Relaxed structures from a DFT study of F2 adsorbed on β-Si3N4(0001) with 6.0 NH2 and 6.0 NH per nm²

They can include metastable forms and reference structures, such as a clean host or a free molecule. Learned potentials proposed many of the starting structures, and made any amorphous part.

A slab (F2H45N69Si45), relaxed in r2SCAN+rVV10 with the first 60 atoms held:
161
Lattice="13.1581 0 0 -6.5791 11.3953 0 0 0 26" pbc="T T F"
H 10.907 0.976 5
H 6.859 1.361 5
H 1.971 1.461 5
H 4.328 4.775 5
H 0.28 5.159 5
H 8.55 5.26 5
H -2.251 8.573 5
H 6.859 8.957 5
H 1.971 9.058 5
H 4.546 1.866 5.36
H -0.657 2.727 5.36
H 9.268 3.005 5.359
H -2.033 5.664 5.36
H 5.922 6.525 5.36
H 2.689 6.803 5.359
H 4.546 9.463 5.36
H -0.657 10.323 5.36
H -3.89 10.602 5.359
N 8.772 0 6.197
Si 10.487 0.212 6.197
Si 7.731 1.379 6.197
Si 1.52 2.207 6.197
N -0.203 2.392 6.197
N 4.609 2.426 6.197
N 8.752 2.779 6.197
N 2.193 3.798 6.197
Si 3.908 4.011 6.197
Si 1.152 5.177 6.197
Si 8.099 6.006 6.197
N -1.97 6.225 6.197
N 6.376 6.191 6.197
N 2.173 6.577 6.197
N -4.386 7.597 6.197
Si -2.672 7.809 6.197
Si 7.731 8.975 6.197
Si 1.52 9.804 6.197
N -0.203 9.989 6.197
N 4.609 10.023 6.197
N -4.406 10.375 6.197
N 4.386 0 7.649
N 10.985 1.02 7.649
N 1.97 1.372 7.649
N 6.782 1.406 7.649
Si 5.059 1.591 7.649
Si -1.152 2.42 7.649
Si 9.251 3.586 7.649
N -2.193 3.799 7.649
N 4.406 4.818 7.649
N 0.203 5.205 7.649
N 8.549 5.171 7.649
Si -1.52 5.389 7.649
Si 5.427 6.218 7.649
Si 2.672 7.384 7.649
N 4.386 7.597 7.649
N -2.173 8.617 7.649
N 1.97 8.969 7.649
N 6.782 9.003 7.649
Si 5.059 9.188 7.649
Si -1.152 10.017 7.649
Si -3.908 11.183 7.649
N 8.771 0 9.13
Si 10.492 0.202 9.102
Si 7.738 1.391 9.103
Si 1.503 2.205 9.102
N -0.22 2.391 9.096
N 4.617 2.413 9.098
N 8.76 2.792 9.095
N 2.19 3.796 9.125
Si 3.908 3.996 9.089
Si 1.157 5.187 9.103
Si 8.088 6.007 9.102
N -1.959 6.213 9.095
N 6.361 6.189 9.094
N 2.181 6.589 9.098
N -4.385 7.598 9.128
Si -2.665 7.798 9.103
Si 7.739 8.987 9.102
Si 1.505 9.806 9.102
N -0.22 9.989 9.098
N 4.616 10.01 9.094
N -4.399 10.39 9.096
N 4.397 4.809 10.537
N 10.988 1.006 10.554
N 1.952 1.376 10.557
N 6.795 1.419 10.558
Si 5.077 1.587 10.561
Si -1.164 2.411 10.558
Si 9.247 3.603 10.556
N -2.192 3.8 10.649
N 0.217 5.216 10.559
N 8.537 5.177 10.553
Si -1.504 5.388 10.559
Si 5.42 6.207 10.555
Si 2.67 7.4 10.557
N -2.172 8.601 10.559
N 1.957 8.975 10.556
N 6.794 9.012 10.554
Si 5.077 9.185 10.554
Si -1.166 10.005 10.561
Si -3.917 11.195 10.563
N 4.383 0.002 10.66
N 4.388 7.598 10.658
N -0.159 2.416 11.941
N 4.573 2.465 11.949
N 8.75 2.728 11.935
N 6.422 6.193 11.931
N -2.014 6.253 11.941
N 2.171 6.52 11.935
N -0.157 10.012 11.941
N 4.567 10.06 11.931
N -4.42 10.319 11.943
Si 10.477 0.237 12.02
Si 7.723 1.366 12.023
Si 1.533 2.204 12.022
Si 3.876 4.011 11.962
Si 1.138 5.16 12.026
Si 8.114 5.997 12.023
Si -2.687 7.823 12.023
Si 7.714 8.949 12.023
Si 1.538 9.81 12.015
N 8.773 0.002 12.18
N 2.193 3.797 12.163
N 8.767 7.591 12.181
H 4.139 1.834 12.625
H 9.493 2.705 12.632
H -0.499 3.084 12.633
H -2.43 5.619 12.625
H 4.163 9.431 12.619
H -3.667 10.277 12.629
H -0.496 10.688 12.625
H 2.815 6.61 12.711
H 6.054 6.791 12.664
F 4.369 4.824 13.26
N 10.912 1.129 13.431
N 6.726 1.289 13.43
N 2.114 1.392 13.428
N 0.159 5.088 13.442
N 8.684 5.175 13.431
N -2.254 8.729 13.428
N 6.703 8.879 13.431
N 2.093 8.983 13.44
H 1.805 0.447 13.598
H 11.889 1.334 13.583
H 6.073 2.044 13.585
H 8.328 4.243 13.591
H -0.517 5.828 13.569
H 1.684 8.08 13.641
H -1.276 8.933 13.572
H 6.091 9.669 13.584
H 10.457 0.834 14.282
H 7.216 1.05 14.28
H 2.113 1.947 14.272
H 0.689 4.932 14.29
H 8.63 5.728 14.276
H 3.973 7.956 14.299
H -2.694 8.416 14.282
H 7.2 8.644 14.28
H 2.038 9.566 14.266
H 4.682 6.502 14.469
N 4.197 7.234 14.992
F 2.895 6.618 15.136

A slab (F2H45N69Si45), relaxed in r2SCAN+rVV10 with the first 60 atoms held:
161
Lattice="13.1581 0 0 -6.5791 11.3953 0 0 0 26" pbc="T T F"
H 10.907 0.976 5
H 6.859 1.361 5
H 1.971 1.461 5
H 4.328 4.775 5
H 0.28 5.159 5
H 8.55 5.26 5
H -2.251 8.573 5
H 6.859 8.957 5
H 1.971 9.058 5
H 4.546 1.866 5.36
H -0.657 2.727 5.36
H 9.268 3.005 5.359
H -2.033 5.664 5.36
H 5.922 6.525 5.36
H 2.689 6.803 5.359
H 4.546 9.463 5.36
H -0.657 10.323 5.36
H -3.89 10.602 5.359
N 8.772 0 6.197
Si 10.487 0.212 6.197
Si 7.731 1.379 6.197
Si 1.52 2.207 6.197
N -0.203 2.392 6.197
N 4.609 2.426 6.197
N 8.752 2.779 6.197
N 2.193 3.798 6.197
Si 3.908 4.011 6.197
Si 1.152 5.177 6.197
Si 8.099 6.006 6.197
N -1.97 6.225 6.197
N 6.376 6.191 6.197
N 2.173 6.577 6.197
N -4.386 7.597 6.197
Si -2.672 7.809 6.197
Si 7.731 8.975 6.197
Si 1.52 9.804 6.197
N -0.203 9.989 6.197
N 4.609 10.023 6.197
N -4.406 10.375 6.197
N 4.386 0 7.649
N 10.985 1.02 7.649
N 1.97 1.372 7.649
N 6.782 1.406 7.649
Si 5.059 1.591 7.649
Si -1.152 2.42 7.649
Si 9.251 3.586 7.649
N -2.193 3.799 7.649
N 4.406 4.818 7.649
N 0.203 5.205 7.649
N 8.549 5.171 7.649
Si -1.52 5.389 7.649
Si 5.427 6.218 7.649
Si 2.672 7.384 7.649
N 4.386 7.597 7.649
N -2.173 8.617 7.649
N 1.97 8.969 7.649
N 6.782 9.003 7.649
Si 5.059 9.188 7.649
Si -1.152 10.017 7.649
Si -3.908 11.183 7.649
Si 10.497 0.199 9.108
Si 7.742 1.389 9.109
Si 1.499 2.209 9.108
N -0.223 2.389 9.096
N 4.623 2.421 9.087
N 8.767 2.786 9.091
N 2.193 3.801 9.112
Si 3.917 3.999 9.109
Si 1.159 5.196 9.109
Si 8.074 5.994 9.108
N -1.959 6.21 9.097
N 6.353 6.188 9.097
N 2.179 6.596 9.096
N 8.768 7.595 9.11
Si -2.659 7.792 9.101
Si 7.729 8.996 9.11
Si 1.51 9.801 9.109
N -0.211 9.988 9.085
N 4.616 10.008 9.095
N -4.404 10.388 9.087
N 2.196 11.392 9.111
N 4.39 0.005 10.543
Si 5.093 1.587 10.545
N 8.528 5.16 10.542
N -2.165 8.61 10.532
Si -1.165 10.009 10.539
Si -3.906 11.218 10.537
N 10.982 0.999 10.558
N 1.952 1.385 10.55
N 6.806 1.415 10.556
Si -1.163 2.397 10.571
Si 9.247 3.596 10.562
N -2.188 3.799 10.645
N 4.407 4.787 10.565
N 0.223 5.212 10.558
Si -1.493 5.384 10.568
Si 5.401 6.198 10.565
Si 2.655 7.408 10.571
N 4.381 7.6 10.642
N 1.931 8.976 10.568
N 6.794 9.037 10.558
Si 5.076 9.191 10.571
N -0.162 2.389 11.949
N 4.537 2.412 11.92
N 8.743 2.752 11.95
N 6.419 6.204 11.932
N -1.996 6.278 11.934
N 2.169 6.518 11.939
N -0.203 10.03 11.94
N -4.352 10.315 11.909
Si 10.454 0.225 12.032
Si 3.896 3.992 12.038
Si 1.15 5.145 12.035
Si 8.119 5.99 12.015
N 8.767 7.588 11.967
Si -2.692 7.843 11.995
Si 7.741 8.97 12.025
Si 1.497 9.816 12.04
N 4.572 10.055 11.952
N 8.749 -0.001 12.124
Si 7.717 1.387 12.063
Si 1.535 2.188 12.058
N 2.195 3.782 12.137
H 4.499 1.766 12.714
H 9.479 2.731 12.655
H -0.524 3.024 12.659
H -2.339 5.68 12.687
H 2.89 6.52 12.659
H 6.088 6.828 12.667
H 4.199 9.431 12.667
H -0.721 10.48 12.71
H -3.773 10.559 12.716
N 10.846 1.131 13.438
N 4.339 4.869 13.445
N 0.163 5.063 13.437
N 2.05 8.998 13.446
N 1.882 1.362 13.51
N 6.866 1.505 13.533
N 8.712 5.342 13.466
N -2.405 8.589 13.502
N 6.89 8.828 13.484
H 5.311 5.082 13.616
H 1.688 8.07 13.614
F -2.099 11.358 13.561
H 1.249 0.605 13.733
H 2.827 1.05 13.739
H 11.807 1.311 13.681
H -0.433 5.838 13.684
H -2.198 9.585 13.658
H 6.114 0.852 13.768
H 6.548 2.439 13.753
H 8.564 4.392 13.764
H 6.178 9.475 13.779
H 8.788 6.054 14.222
H 7.49 8.456 14.241
H 10.282 0.935 14.254
H 3.882 4.56 14.293
H 0.605 4.663 14.253
H -3.052 8.168 14.262
H 1.976 9.557 14.286
F -4.247 7.582 14.959

A slab (F2H45N69Si45), relaxed in r2SCAN+rVV10 with the first 60 atoms held:
161
Lattice="13.1581 0 0 -6.5791 11.3953 0 0 0 26" pbc="T T F"
H 10.907 0.976 5
H 6.859 1.361 5
H 1.971 1.461 5
H 4.328 4.775 5
H 0.28 5.159 5
H 8.55 5.26 5
H -2.251 8.573 5
H 6.859 8.957 5
H 1.971 9.058 5
H 4.546 1.866 5.36
H -0.657 2.727 5.36
H 9.268 3.005 5.359
H -2.033 5.664 5.36
H 5.922 6.525 5.36
H 2.689 6.803 5.359
H 4.546 9.463 5.36
H -0.657 10.323 5.36
H -3.89 10.602 5.359
N 8.772 0 6.197
Si 10.487 0.212 6.197
Si 7.731 1.379 6.197
Si 1.52 2.207 6.197
N -0.203 2.392 6.197
N 4.609 2.426 6.197
N 8.752 2.779 6.197
N 2.193 3.798 6.197
Si 3.908 4.011 6.197
Si 1.152 5.177 6.197
Si 8.099 6.006 6.197
N -1.97 6.225 6.197
N 6.376 6.191 6.197
N 2.173 6.577 6.197
N -4.386 7.597 6.197
Si -2.672 7.809 6.197
Si 7.731 8.975 6.197
Si 1.52 9.804 6.197
N -0.203 9.989 6.197
N 4.609 10.023 6.197
N -4.406 10.375 6.197
N 4.386 0 7.649
N 10.985 1.02 7.649
N 1.97 1.372 7.649
N 6.782 1.406 7.649
Si 5.059 1.591 7.649
Si -1.152 2.42 7.649
Si 9.251 3.586 7.649
N -2.193 3.799 7.649
N 4.406 4.818 7.649
N 0.203 5.205 7.649
N 8.549 5.171 7.649
Si -1.52 5.389 7.649
Si 5.427 6.218 7.649
Si 2.672 7.384 7.649
N 4.386 7.597 7.649
N -2.173 8.617 7.649
N 1.97 8.969 7.649
N 6.782 9.003 7.649
Si 5.059 9.188 7.649
Si -1.152 10.017 7.649
Si -3.908 11.183 7.649
Si 10.497 0.198 9.106
Si 7.741 1.391 9.108
Si 1.503 2.209 9.106
N -0.223 2.388 9.098
N 4.62 2.42 9.088
N 8.759 2.797 9.098
N 2.194 3.8 9.11
Si 3.917 4.001 9.106
Si 1.16 5.191 9.107
Si 8.079 6.001 9.111
N -1.961 6.21 9.096
N 6.355 6.185 9.098
N 2.181 6.593 9.098
N 8.764 7.595 9.115
Si -2.674 7.792 9.09
Si 7.733 8.989 9.107
Si 1.508 9.801 9.108
N -0.213 9.987 9.088
N 4.622 10.007 9.099
N -4.408 10.389 9.088
N 2.195 11.393 9.113
Si 5.082 1.58 10.542
N -2.191 8.618 10.518
Si -1.173 10.012 10.539
Si -3.908 11.21 10.542
N 4.386 0.004 10.557
N 10.975 1.002 10.557
N 1.956 1.385 10.552
N 6.798 1.408 10.553
Si -1.167 2.402 10.57
Si 9.245 3.608 10.57
N 4.408 4.79 10.564
N 0.222 5.199 10.555
N 8.541 5.187 10.562
Si -1.496 5.383 10.562
Si 5.414 6.199 10.57
Si 2.659 7.403 10.571
N 1.935 8.975 10.566
N 6.803 9.02 10.567
Si 5.078 9.182 10.571
N -2.192 3.799 10.653
N 4.384 7.594 10.653
N -0.165 2.385 11.946
N 4.533 2.415 11.918
N 8.736 2.737 11.942
N 6.437 6.205 11.934
N -1.97 6.295 11.918
N 2.155 6.52 11.94
N -0.209 10.007 11.943
N 4.556 10.056 11.941
N -4.361 10.318 11.917
Si 10.443 0.226 12.027
Si 3.889 3.998 12.033
Si 1.139 5.145 12.043
Si -2.673 7.845 11.987
Si 7.746 8.976 12.037
Si 1.492 9.806 12.04
Si 7.708 1.375 12.058
Si 1.533 2.192 12.058
N 2.192 3.785 12.133
Si 8.134 6.005 12.059
N -4.37 7.608 12.146
N 2.161 11.387 12.13
H 4.17 9.428 12.647
H 4.487 1.777 12.716
H 9.468 2.721 12.651
H -0.526 3.02 12.657
H -2.131 5.724 12.741
H 2.861 6.543 12.673
H 6.067 6.805 12.67
H -0.717 10.465 12.712
H -3.765 10.579 12.709
N 10.843 1.124 13.435
N 4.346 4.864 13.444
N 6.771 8.918 13.445
N 2.05 8.992 13.45
N 1.86 1.382 13.525
N 6.85 1.498 13.527
N 0.181 5.032 13.457
N 8.602 5.252 13.505
N -2.188 8.568 13.487
H 5.323 5.052 13.618
H 1.668 8.075 13.636
H 6.088 9.642 13.614
F -2.153 11.299 13.616
H 1.25 0.592 13.693
H 11.802 1.324 13.67
H 6.489 2.424 13.718
H 8.461 4.275 13.693
H -2.207 9.593 13.672
H 6.12 0.826 13.774
H 2.805 1.079 13.761
H -0.427 5.752 13.826
H 0.608 4.512 14.211
H 9.219 5.705 14.166
H 10.28 0.939 14.253
H 3.873 4.575 14.289
H 7.241 8.634 14.293
H 1.993 9.566 14.282
H -2.042 7.484 14.432
F -2.014 6.573 14.917
